Relaxed point defects in Ca2Be4Cu3Al3 (Cmmm)

Each is one defect in a periodic cell, named by the atoms that it adds and removes. Nearby atoms may have rearranged, and its site needn't be the most stable one. Unless it was free, the lattice is the bulk crystal's, which may come from another functional.

One Ca vacancy (Al12Be16Ca7Cu12), relaxed in r2SCAN:
47
Lattice="5.2108 0 -7.794 5.2108 0 7.794 -5.2108 -8.6573 0" pbc="T T T"
Ca 2.605 -4.329 -5.812
Cu -1.309 -6.505 -3.856
Cu 1.309 -6.505 -3.856
Cu 3.903 -6.482 -3.91
Cu 1.308 -2.175 -3.91
Cu 3.902 -2.152 -3.856
Cu 6.52 -2.152 -3.856
Be -2.592 -7.281 -1.965
Be 2.592 -7.281 -1.965
Be 0 -5.701 -1.954
Be 5.211 -5.69 -1.979
Ca 2.605 -4.329 -1.99
Be 0 -2.968 -1.979
Be 5.211 -2.957 -1.954
Be 2.619 -1.376 -1.965
Be 7.803 -1.376 -1.965
Ca 5.211 0 -2.015
Al -1.309 -6.502 0.042
Al 1.309 -6.502 0.042
Al 3.917 -6.507 -0.03
Cu 0 -4.325 0.025
Cu 5.211 -4.332 0.025
Al 1.294 -2.151 -0.03
Al 3.902 -2.155 0.042
Al 6.52 -2.155 0.042
Cu 2.608 0 -0.032
Cu 7.813 0 -0.032
Be -2.861 -7.39 1.953
Be 2.861 -7.39 1.953
Be 5.211 -6.006 2.02
Be 0 -5.721 1.977
Ca 2.605 -4.329 1.982
Be 5.211 -2.936 1.977
Be 0 -2.651 2.02
Be 2.35 -1.267 1.953
Be 8.071 -1.267 1.953
Ca 5.211 0 2
Cu 1.308 -6.482 3.884
Al 5.211 -4.355 3.858
Al 0 -4.302 3.858
Cu 3.903 -2.175 3.884
Al 2.614 0 3.907
Al 7.807 0 3.907
Ca 2.605 -4.329 5.804
Ca 5.211 0 5.782
Al 1.294 -6.507 7.764
Al 3.917 -2.151 7.764

One Cu vacancy (Al12Be16Ca8Cu11), relaxed in r2SCAN:
47
Lattice="5.2108 0 -7.794 5.2108 0 7.794 -5.2108 -8.6573 0" pbc="T T T"
Al 1.3 -6.486 -7.767
Ca 0.004 -8.578 -5.779
Ca 2.57 -4.349 -5.825
Al 0.034 -4.409 -4.003
Cu 3.855 -6.474 -3.9
Cu 1.301 -2.176 -3.895
Cu 3.911 -2.155 -3.915
Al 2.609 0 -3.899
Al 7.79 0 -3.89
Cu -1.303 -6.522 -3.766
Be 1.416 -6.504 -3.795
Ca 0.006 -8.642 -1.979
Be 2.638 -7.267 -1.957
Be 5.207 -5.758 -1.98
Be 0.05 -5.678 -1.999
Ca 2.629 -4.312 -1.991
Be 0.001 -3 -1.994
Be 5.232 -2.882 -2.006
Be 2.61 -1.367 -1.966
Be 7.798 -1.42 -1.978
Be -2.682 -7.337 -1.937
Cu 5.213 -4.316 -0.084
Al -1.312 -6.488 -0.028
Al 1.315 -6.485 -0.009
Al 3.91 -6.486 0.024
Cu 0.006 -4.332 0.003
Al -1.301 -2.172 0.003
Al 1.304 -2.167 0.002
Al 3.913 -2.172 0.001
Al 6.513 -2.177 0.009
Cu 2.594 -0.007 0.019
Cu 7.823 -0.008 -0.016
Ca -0.011 -8.641 1.984
Be -2.551 -7.287 1.975
Be 2.536 -7.318 1.954
Be -0.006 -5.724 1.969
Ca 2.656 -4.37 1.982
Be 0.012 -2.942 1.973
Be 5.207 -2.826 1.998
Be 2.62 -1.396 1.976
Be 7.804 -1.368 1.963
Cu 1.295 -6.509 3.89
Al -0.002 -4.334 3.897
Cu 1.312 -2.175 3.877
Cu 3.909 -2.193 3.903
Ca 2.604 -4.355 5.795
Ca 5.19 -0.034 5.803

One Be vacancy (Al12Be15Ca8Cu12), relaxed in r2SCAN:
47
Lattice="5.2108 0 -7.794 5.2108 0 7.794 -5.2108 -8.6573 0" pbc="T T T"
Al 1.298 -6.482 -7.763
Al 3.908 -2.165 -7.792
Ca 0 -8.571 -5.772
Ca 2.566 -4.355 -5.819
Al 5.211 -4.328 -3.893
Cu 1.306 -2.188 -3.895
Cu 3.906 -2.156 -3.917
Cu -1.348 -6.499 -3.772
Cu 1.348 -6.499 -3.772
Ca 0 -8.628 -1.983
Be 5.211 -5.776 -1.982
Be 0 -5.645 -1.987
Ca 2.625 -4.329 -1.994
Be 0 -3 -1.987
Be 5.211 -2.869 -2.01
Be 2.618 -1.383 -1.971
Be 7.803 -1.383 -1.971
Be -2.687 -7.314 -1.941
Be 2.687 -7.314 -1.941
Cu 5.211 -4.312 -0.096
Al -1.315 -6.48 -0.028
Al 1.315 -6.48 -0.028
Al 3.912 -6.482 0.031
Cu 0 -4.325 0.012
Al 1.303 -2.165 0.002
Al 3.911 -2.168 0.004
Al 6.51 -2.168 0.004
Cu 2.597 -0.005 0
Cu 7.824 -0.005 0
Ca 0 -8.641 1.976
Be -2.532 -7.309 1.953
Be 2.532 -7.309 1.953
Be 0 -5.719 1.964
Ca 2.644 -4.355 1.975
Be 0 -2.936 1.976
Be 5.211 -2.819 1.994
Be 2.616 -1.373 1.965
Be 7.806 -1.373 1.965
Al 5.211 -4.385 3.793
Cu -1.297 -6.505 3.886
Cu 1.297 -6.505 3.886
Cu 1.305 -2.156 3.877
Cu 3.905 -2.188 3.899
Al 2.609 -0.003 3.896
Al 7.813 -0.003 3.896
Ca 2.586 -4.329 5.8
Ca 5.211 -0.044 5.808

One Al vacancy (Al11Be16Ca8Cu12), relaxed in r2SCAN:
47
Lattice="5.2108 0 -7.794 5.2108 0 7.794 -5.2108 -8.6573 0" pbc="T T T"
Al 1.309 -6.505 -7.757
Ca 2.604 -4.325 -5.808
Ca 5.289 -0.04 -5.766
Al -2.607 -8.656 -3.873
Be 2.604 -8.598 -3.869
Cu 1.309 -6.569 -3.874
Al 5.209 -4.323 -3.894
Cu 3.91 -2.178 -3.911
Cu 6.512 -2.097 -3.772
Be 7.815 -1.189 -2.051
Ca -0.036 -8.649 -1.988
Be 2.604 -7.395 -2.002
Be -2.607 -7.158 -2.001
Be -0.046 -5.709 -1.965
Be 5.254 -5.709 -1.965
Ca 2.604 -4.404 -1.987
Be 2.604 -1.491 -1.987
Be 0.108 -2.968 -1.944
Be 5.1 -2.968 -1.944
Cu -2.607 -8.647 -0.108
Cu 2.604 -8.65 0.027
Al -1.311 -6.505 0.037
Al 1.297 -6.501 0.002
Al 3.912 -6.501 0.002
Cu 0 -4.335 0.004
Cu 5.208 -4.335 0.004
Al 1.306 -2.155 0.042
Al 3.902 -2.155 0.042
Al 6.499 -2.134 -0.042
Be -0.088 -2.984 1.948
Be 5.296 -2.984 1.948
Be 2.604 -7.27 1.986
Be 0.008 -5.71 1.982
Be 5.201 -5.71 1.982
Ca 2.604 -4.242 2.026
Be 7.815 -1.379 1.966
Ca 5.13 -0.04 2.028
Be -2.607 -7.217 2.075
Cu -1.312 -6.569 3.92
Cu 1.299 -6.476 3.886
Cu 3.909 -6.476 3.886
Al 5.21 -4.323 3.9
Cu 6.509 -2.178 3.883
Cu 3.907 -2.097 4.022
Ca 0.034 -8.649 5.806
Ca 2.604 -4.262 5.812
Al 3.92 -2.134 7.752
